Relaxed structures from a DFT study of Zn on Hf's site near the interface of amorphous HfO2 on amorphous InGaZn4O7

They can include metastable forms and reference structures, such as a clean host or a free molecule. Learned potentials proposed many of the starting structures, and made any amorphous part.

A periodic cell (Ga22Hf79In22O314Zn89, charge +1, net moment 1 μB), relaxed in HSE06:
526
Lattice="11 11 0 -11 11 0 0 0 26.5684" pbc="T T T"
O -6.61 8.608 0.135
O 3.036 6.443 0.514
O -0.01 7.1 0.553
O 2.966 17.467 0.628
O 0.032 18.132 0.595
In 1.461 2.572 0.846
In 1.504 13.54 0.842
O -4.232 8.957 0.922
O 6.806 8.979 0.885
O -1.286 9.484 0.934
O -1.247 20.503 0.93
Zn -10.823 10.833 1.049
Zn -3.649 7.097 1.12
Zn 0.11 10.817 1.061
Zn 2.88 8.381 1.209
O 1.907 10.018 1.197
Zn -3.636 18.122 1.151
O -4.833 5.548 1.327
O -4.817 16.565 1.27
O 1.332 4.547 1.408
Zn -8.145 8.368 1.421
O -9.127 9.98 1.449
Zn -5.097 12.793 1.427
Zn 5.92 12.81 1.433
O -5.833 10.978 1.53
O 5.19 10.987 1.475
O 1.296 15.485 1.457
In -3.032 10.502 1.578
In 8.009 10.515 1.578
Zn 4.403 5.995 1.888
O -0.133 1.618 2.013
O -0.133 12.596 2.027
Zn 4.417 17.034 1.969
Zn 3.328 11.068 2.085
Zn -0.816 7.881 2.198
Zn -7.683 11.085 2.156
Zn -0.802 18.92 2.226
O -3.189 12.433 2.288
O 7.822 12.433 2.296
Zn -5.473 9.142 2.502
Zn 5.55 9.192 2.454
O -8.385 12.892 2.467
O 2.632 12.859 2.456
O -5.648 14.276 2.53
O 5.413 14.218 2.623
O -2.111 4.129 2.703
Zn -4.09 4.382 2.719
O 4.22 7.854 2.709
O -2.125 15.118 2.692
Zn -4.104 15.373 2.687
Ga -1.7 2.372 2.77
O -2.566 7.236 2.801
Ga -1.706 13.358 2.773
O -2.557 18.246 2.804
O -6.788 7.813 2.876
Zn 1.467 5.197 3.182
Zn 1.474 16.18 3.206
O 3.456 5.487 3.588
O -3.955 9.945 3.578
O 7.04 9.955 3.566
O 3.452 16.42 3.607
Zn 0.988 1.864 3.725
O 0.109 6.506 3.68
Zn 0.983 12.849 3.713
In -7.272 14.237 3.729
In 3.731 14.212 3.735
O 0.107 17.492 3.683
O -0.712 9.168 3.941
O 3.97 10.556 3.944
O -7.043 10.599 4.021
O -0.741 20.156 3.952
In -1.971 5.699 4.149
In -1.976 16.693 4.136
O 1.723 3.566 4.418
Ga 3.706 7.178 4.415
Zn -2.784 8.66 4.429
Zn 8.202 8.674 4.44
Zn -5.235 11.194 4.409
Zn 5.756 11.224 4.393
O 1.719 14.528 4.421
O -1.038 1.878 4.498
O -1.05 12.874 4.508
O -3.925 4.877 4.641
O 2.207 8.352 4.604
O -3.943 15.886 4.608
Ga 3.612 18.049 4.6
O 2.177 19.35 4.597
Zn -0.872 10.939 4.732
Zn 10.142 10.943 4.72
Ga 0.416 7.937 4.804
Ga 0.4 18.931 4.805
O -5.986 13.093 5.023
O 4.985 13.067 5.05
O -9.741 11.305 5.101
O 1.288 11.324 5.096
Ga -8.279 10.03 5.181
Ga 2.745 10.055 5.162
Zn -4.642 14.376 5.51
Zn 6.34 14.362 5.502
O 5.053 7.447 5.614
O -2.736 7.189 5.688
O -5.971 7.387 5.718
O -2.752 18.184 5.682
Zn 0.995 4.646 5.937
O -0.997 4.939 5.88
Zn 1.027 15.678 5.902
O -0.983 15.951 5.867
Zn -1.461 3.042 6.101
Zn -4.491 6.151 6.093
O -2.118 10.43 6.118
O 8.879 10.431 6.098
Zn -1.448 14.048 6.108
Zn -4.519 17.16 6.061
O 2.355 17.077 6.245
O -5.017 10.836 6.399
O 6.006 10.866 6.377
O 2.228 6.019 6.45
O 0.038 7.931 6.592
O 0.064 18.919 6.602
Ga 1.17 1.314 6.675
Ga 1.184 12.359 6.655
O -3.25 13.423 6.743
O 7.75 13.424 6.745
Zn -5.689 8.95 6.848
Zn 5.334 8.999 6.763
Zn -6.341 12.312 6.753
Zn 4.661 12.311 6.792
O 0.427 2.948 6.946
O -7.738 9.489 6.899
O 3.355 9.616 6.864
Ga -3.344 11.506 6.949
Ga 7.671 11.52 6.943
O 0.45 13.999 6.929
O -5.651 15.549 6.901
O 5.351 15.508 6.903
In -1.558 6.553 7.345
In -1.568 17.546 7.329
Zn -0.86 20.558 7.331
Zn -0.844 9.573 7.366
O -8.15 12.11 7.399
O 2.838 12.186 7.437
Zn 3.668 5.276 7.483
Zn 3.706 16.325 7.465
Zn 2.003 18.655 7.555
O 0.111 0.25 7.741
Zn 1.862 7.539 7.669
O 0.118 11.294 7.716
O -3.386 5.545 8.02
O -3.38 16.516 8.027
O -4.717 8.333 8.448
O 6.294 8.334 8.371
In -4.433 14.663 8.439
In 6.569 14.691 8.447
Ga -8.336 10.433 8.496
Ga 2.67 10.468 8.46
O -5.758 13.025 8.491
O 5.237 13.045 8.524
Zn 0.604 3.855 8.743
Zn 0.638 14.905 8.723
O -1.676 19.384 8.713
O -0.345 5.548 8.758
O -1.624 8.405 8.761
O 1.471 9.089 8.826
O -3.313 11.261 8.757
O 7.692 11.258 8.751
O -0.353 16.575 8.754
O 3.506 17.878 8.78
O 2.577 4.114 8.932
O 3.481 6.883 8.897
O 2.594 15.167 8.939
O 1.478 20.048 8.892
Zn -7.685 13.333 9.198
Zn 3.309 13.372 9.216
Ga 0.253 11.931 9.446
Ga 0.247 0.897 9.473
Zn 4.602 8.354 9.496
O -6.792 10.239 9.62
O 4.193 10.263 9.602
Zn -5.236 11.518 9.589
Zn 5.744 11.547 9.61
In -4.29 17.44 9.638
In -4.236 6.505 9.654
Zn -6.42 8.304 9.679
In 7.643 9.337 9.801
In -3.285 9.356 9.848
O -8.95 11.768 9.813
O 2.048 11.767 9.843
O -0.3 13.601 9.825
O -0.302 2.559 9.893
O -5.67 15.875 10.051
O 5.375 15.947 10.085
In -0.162 19.887 10.194
In -0.07 8.952 10.279
In 3.274 5.468 10.436
O 10.117 10.828 10.388
O -0.887 10.897 10.391
Zn -2.728 12.368 10.447
Zn 8.265 12.365 10.423
O -3.633 14.127 10.431
O 7.362 14.131 10.416
In 3.327 16.558 10.431
Ga -0.677 5.913 10.509
Ga -0.764 16.9 10.486
O -2.532 6.11 10.903
O 6.047 7.968 10.882
O -2.602 17.092 10.914
O 0.601 7.132 10.977
O -4.756 8.073 10.968
O -6.936 13.071 11.025
O -4.066 11.011 11.108
O 6.902 10.995 11.09
O 4.045 13.143 11.065
O 0.447 18.146 11.087
Zn -5.439 14.314 11.372
Zn 5.567 14.378 11.386
O -1.987 8.861 11.514
In -7.615 11.046 11.515
In 3.324 11 11.532
O -2.131 19.836 11.476
Zn -2.527 4.253 11.623
O -7.239 7.359 11.58
Zn -2.6 15.265 11.702
O -0.563 15.562 11.748
O -0.521 4.555 11.764
Zn -0.25 13.629 11.781
Zn -0.193 2.614 11.876
O 1.595 9.825 11.941
O -9.337 9.921 11.944
Zn 2.024 19.047 12.034
O 2.324 4.535 12.136
O 3.699 6.896 12.067
Zn 2.019 7.958 12.149
Zn 9.38 10.583 12.214
O 2.433 15.758 12.17
Zn -1.554 10.629 12.255
O -1.911 12.614 12.334
O 9.093 12.578 12.277
Zn 2.732 13.733 12.393
Zn -2.717 7.387 12.542
O 4.706 9.729 12.54
Zn -8.252 13.664 12.483
Ga 5.161 7.946 12.602
Ga -5.828 8.076 12.607
Zn -2.755 18.358 12.571
O -6.253 9.907 12.684
Zn 6.351 10.772 12.93
Zn -4.539 10.849 12.977
O 1.034 12.866 12.976
O 1.04 1.85 13.139
Zn 0.616 16.501 13.052
Zn 0.619 5.348 13.211
O -5.945 14.949 13.163
O 5.182 15.007 13.226
Zn 3.613 5.296 13.414
O -4.498 7.033 13.436
O -2.773 4.072 13.548
O 6.479 6.944 13.469
O 3.752 11.926 13.463
O -7.332 12.168 13.487
Zn -9.959 10.909 13.552
O -2.834 15.117 13.63
Zn 1.049 10.877 13.688
O 1.465 18.217 13.691
O 1.337 7.155 13.758
O -4.426 12.629 13.844
O 6.542 12.588 13.8
Ga 8.27 13.246 13.831
Zn 3.528 15.979 13.829
O -0.774 21.005 13.848
O -1.498 6.636 13.924
O -0.784 9.992 13.906
Ga -2.707 13.281 13.919
O -1.431 17.705 13.88
Zn -4.437 5.09 13.968
Zn -4.572 15.964 14.172
Zn -0.313 8.105 14.337
O -3.785 9.574 14.284
O 7.174 9.552 14.257
Zn -0.225 19.161 14.267
O 2.942 14.155 14.403
O -6.527 8.217 14.611
Zn -6.938 10.343 14.621
Zn 4.089 10.277 14.608
O -0.019 15.327 14.621
O 4.53 8.292 14.725
Hf 4.812 13.205 14.699
O 0.045 4.282 14.778
Hf -6.207 13.265 14.753
O 2.181 9.763 14.896
O -8.876 9.962 14.945
Zn 1.179 2.704 15.033
Hf 1.108 13.698 15.002
O 3.245 5.92 15.168
O 9.233 12.434 15.161
O -1.64 12.567 15.233
O 3.068 3.256 15.289
Hf -1.678 16.295 15.348
Hf -1.64 5.199 15.365
Hf 2.538 7.791 15.383
Hf -2.229 10.329 15.401
Hf 8.731 10.317 15.354
Hf 2.597 18.738 15.353
Hf -4.424 7.829 15.508
Hf 6.5 7.847 15.532
O 3.033 16.791 15.523
O -3.702 5.879 15.622
O 0.979 11.867 15.618
O -3.639 16.969 15.702
O -5.495 14.933 15.842
O -6.183 11.659 16.023
O 4.78 11.672 16.038
O -2.51 8.347 16.131
O 5.023 14.763 16.059
O 0.665 18.992 16.095
O -2.538 19.383 16.148
O -2.829 3.725 16.185
O 0.629 7.942 16.162
O -2.686 14.801 16.314
O 0.936 1.276 16.419
O 7.538 11.361 16.619
O -3.432 11.486 16.555
O -0.707 21.022 16.557
Hf 3.693 4.732 16.715
O -0.741 9.995 16.654
O 1.83 14.318 16.811
Hf -9.696 10.213 16.86
Hf 1.309 10.302 16.889
O -5.626 6.538 16.975
O 5.293 6.486 16.976
O -5.112 9.072 16.968
O -8.05 8.74 17.12
O 5.846 9.025 17.063
O -1.114 17.051 17.138
O -1.178 6.015 17.176
O 2.87 8.768 17.196
Hf 8.704 13.033 17.155
Hf 3.373 15.639 17.216
Hf -4.417 4.677 17.331
Hf -2.233 13.07 17.287
Hf -4.273 15.728 17.431
Hf -0.908 19.054 17.425
Hf -0.875 8.03 17.513
O 2.144 3.537 17.581
Hf -5.102 11.03 17.663
Hf 5.812 11.004 17.695
O -0.789 3.448 17.98
O 1.997 11.694 18.094
O -0.704 14.519 18.144
O 2.948 6.123 18.158
Hf -6.489 7.891 18.162
Hf 4.4 7.877 18.208
O -8.903 11.59 18.16
O -0.79 12.039 18.31
O 7.215 13.767 18.272
O -6.101 15.172 18.319
Hf 0.709 2.127 18.413
O 9.999 11.938 18.361
O -3.686 13.922 18.403
O 3.031 17.255 18.426
Hf 0.95 13.295 18.525
O 4.898 15.252 18.531
O 0.427 20.304 18.575
O -3.358 5.715 18.708
O 0.318 9.466 18.691
O -3.26 16.874 18.802
O -2.257 8.694 18.925
O 2.127 3.671 19.017
O -6.236 9.827 18.954
O 4.647 9.861 18.98
O -3.433 11.352 19.012
O -2.196 19.607 18.953
O 7.363 11.17 19.106
O -5.888 12.402 19.126
Hf -1.507 5.045 19.152
O 5.074 12.487 19.237
O 2.356 14.819 19.193
Hf -1.367 16.124 19.231
O 0.313 6.984 19.286
O 0.32 17.804 19.387
Hf -1.601 10.62 19.609
Hf 9.221 10.55 19.65
O -5.341 7.43 19.848
O 5.639 7.413 19.811
Hf 1.84 5.735 19.886
Hf -6.767 14.137 19.914
Hf 4.191 14.222 20.127
Hf 1.87 16.667 20.151
O -2.335 3.554 20.306
Hf -3.318 7.741 20.338
Hf 7.167 12.965 20.293
Hf -3.349 18.602 20.29
O 2.849 7.552 20.417
Hf 1.079 8.791 20.382
Hf -3.747 12.999 20.398
Hf 1.039 19.736 20.376
O 0.561 1.923 20.464
Hf -6.64 10.924 20.528
O 0.707 12.971 20.521
O -2.303 14.669 20.474
O -0.041 4.717 20.639
O -8.627 10.287 20.56
Hf 4.371 10.99 20.578
O 2.431 10.282 20.687
O 0.002 15.646 20.765
O 2.704 18.549 20.768
O 3.259 4.65 20.917
O -2.014 6.386 20.876
O 8.902 12.071 20.905
O -1.952 12.171 20.884
O -1.955 17.398 20.936
O -5.152 14.444 20.995
O -0.18 21.284 21.022
O -0.096 10.345 21.096
O -7.67 12.634 21.074
O 5.916 14.416 21.111
O 3.349 12.667 21.242
O 8.265 9.444 21.314
O -2.613 9.531 21.297
O 3.537 15.918 21.277
O -4.845 11.482 21.389
O 6.156 11.569 21.492
Hf -1.028 2.682 21.572
Hf 4.659 7.456 21.643
Hf -0.858 13.767 21.56
Hf -6.279 7.38 21.698
Hf -9.402 11.735 21.815
O -6.296 9.437 21.898
O 4.819 9.488 21.875
Hf 1.604 11.705 21.93
O -0.031 7.989 22.067
O -0.035 18.953 22.086
O 1.49 6.015 22.223
O 6.679 7.783 22.204
O -4.271 8.015 22.183
O 5.076 5.661 22.444
Hf -0.71 5.882 22.372
O 1.381 16.881 22.371
Hf -0.797 16.905 22.497
O -5.195 5.894 22.636
Hf 6.68 10.004 22.656
O -3.426 13.487 22.66
O 7.912 13.59 22.671
Hf -4.423 10.059 22.751
O -0.137 1.136 22.934
O 1.789 3.193 22.934
Hf 3.038 4.646 22.95
Hf -1.089 9.899 22.911
O 1.571 14.167 22.91
Hf -4.543 15.142 22.93
Hf -1.001 20.878 22.916
O -9.506 9.739 23.015
O -0.184 12.144 22.962
Hf 6.535 15.068 22.982
O -0.634 3.951 23.122
O 1.547 9.75 23.121
O -0.844 14.985 23.219
Hf 2.848 15.553 23.188
O -2.952 16.57 23.278
O -2.668 5.498 23.426
O 3.573 7.654 23.359
O 3.612 18.321 23.382
Hf 1.588 18.687 23.439
Hf 1.53 7.713 23.495
O 8.342 10.892 23.535
O -2.728 10.916 23.555
O -6.367 14.406 23.624
O 4.588 14.473 23.615
O -2.147 8.303 23.823
O -8.585 11.946 23.76
O -2.059 19.286 23.835
O 2.341 11.979 23.872
Hf -3.845 7.079 24.109
O -5.281 11.529 24.22
Hf -3.746 18.177 24.23
O 5.764 11.662 24.283
Hf 0.59 2.498 24.469
O -0.029 6.706 24.479
O -4.946 8.865 24.52
O 6.199 8.967 24.47
Hf 0.49 13.406 24.538
O -0.001 17.735 24.512
Hf -3.333 12.525 24.636
Hf 7.802 12.512 24.633
O 2.521 5.727 24.665
Zn -1.825 4.17 24.821
O -0.256 9.724 24.842
O 2.473 16.694 24.834
O -0.216 20.752 24.841
Hf -6.949 12.881 24.863
Hf 4.084 12.881 24.876
O -3.776 14.651 24.938
Hf -9.147 10.445 25.021
O 7.171 14.567 24.955
Zn -1.866 15.075 24.975
O -1.421 2.159 25.067
O 5.677 6.117 25.114
Hf 1.847 10.404 25.14
O -1.508 13.062 25.097
O -5.372 6.113 25.25
Hf 3.974 7.162 25.33
O 2.156 19.421 25.254
O 2.073 8.349 25.369
Hf -7.056 7.16 25.46
O 2.387 13.972 25.54
O 2.434 2.916 25.602
O 0.056 4.135 25.677
Hf -1.128 8.093 25.672
O -0.025 15.1 25.736
Hf -1.044 19.134 25.719
O -7.327 11.029 25.783
O 3.705 11.04 25.769
O -2.789 6.997 25.928
O 0.846 0.926 26.046
Hf 5.619 10.23 26.028
O -2.697 18.009 25.984
Hf -5.44 10.169 26.072
O 0.811 11.935 26.084
Zn -5.047 15.409 26.24
Hf 1.158 5.692 26.295
O -3.727 11.373 26.306
O 7.362 11.398 26.304
O -5.788 13.58 26.321
Zn 5.923 15.407 26.267
O 5.077 13.634 26.413
Hf 1.115 16.641 26.383
O 4.454 8.617 26.543
